Relaxed structures: Li2ReBr6

In Li2ReBr6, every Br atom was replaced by Cl or I. Each began in the structure of Li2ReBr6, and the atoms and the lattice relaxed within its symmetry.

Li2ReBr6 (P-31m), spin-polarized, not the ground state, relaxed in rVV10 (our DFT code):
{"group": "P-31m", "cell": {"a": 6.591, "c": 6.172}, "sites": [["Br", "6k", 0, 0.3164, 0.2414], ["Li", "2c", "1/3", "2/3", 0], ["Re", "1a", 0, 0, 0]]}

Li2ReBr6 (P-31m), spin-polarized, not the ground state, relaxed in LDA (SIESTA):
{"group": "P-31m", "cell": {"a": 6.376, "c": 5.955}, "sites": [["Br", "6k", 0, 0.3173, 0.2462], ["Li", "2c", "1/3", "2/3", 0], ["Re", "1a", 0, 0, 0]]}

Li2ReCl6 (P-31m), spin-polarized, not the ground state, relaxed in rVV10 (our DFT code):
{"group": "P-31m", "cell": {"a": 6.226, "c": 5.773}, "sites": [["Cl", "6k", 0, 0.316, 0.2377], ["Li", "2c", "1/3", "2/3", 0], ["Re", "1a", 0, 0, 0]]}

Li2ReCl6 (P-31m), spin-polarized, not the ground state, relaxed in LDA (SIESTA):
{"group": "P-31m", "cell": {"a": 6.03, "c": 5.567}, "sites": [["Cl", "6k", 0, 0.3165, 0.2438], ["Li", "2c", "1/3", "2/3", 0], ["Re", "1a", 0, 0, 0]]}

Li2ReI6 (P-31m), spin-polarized, not the ground state, relaxed in rVV10 (our DFT code):
{"group": "P-31m", "cell": {"a": 7.133, "c": 6.701}, "sites": [["I", "6k", 0, 0.316, 0.2429], ["Li", "2c", "1/3", "2/3", 0], ["Re", "1a", 0, 0, 0]]}

Li2ReCl6 (P-31m), held on the lattice of Li2ReBr6, spin-polarized, relaxed in r2SCAN+rVV10 (our DFT code):
{"group": "P-31m", "cell": {"a": 6.541, "c": 6.221}, "sites": [["Cl", "6k", 0, 0.3023, 0.2128], ["Li", "2c", "1/3", "2/3", 0], ["Re", "1a", 0, 0, 0]]}

Li2ReCl6 (P-31m), held on the lattice of Li2ReBr6, spin-polarized, relaxed in rVV10 (our DFT code):
{"group": "P-31m", "cell": {"a": 6.592, "c": 6.172}, "sites": [["Cl", "6k", 0, 0.3042, 0.2168], ["Li", "2c", "1/3", "2/3", 0], ["Re", "1a", 0, 0, 0]]}

Li2ReCl6 (P-31m), held on the lattice of Li2ReBr6, spin-polarized, relaxed in LDA (SIESTA):
{"group": "P-31m", "cell": {"a": 6.376, "c": 5.955}, "sites": [["Cl", "6k", 0, 0.3045, 0.2223], ["Li", "2c", "1/3", "2/3", 0], ["Re", "1a", 0, 0, 0]]}
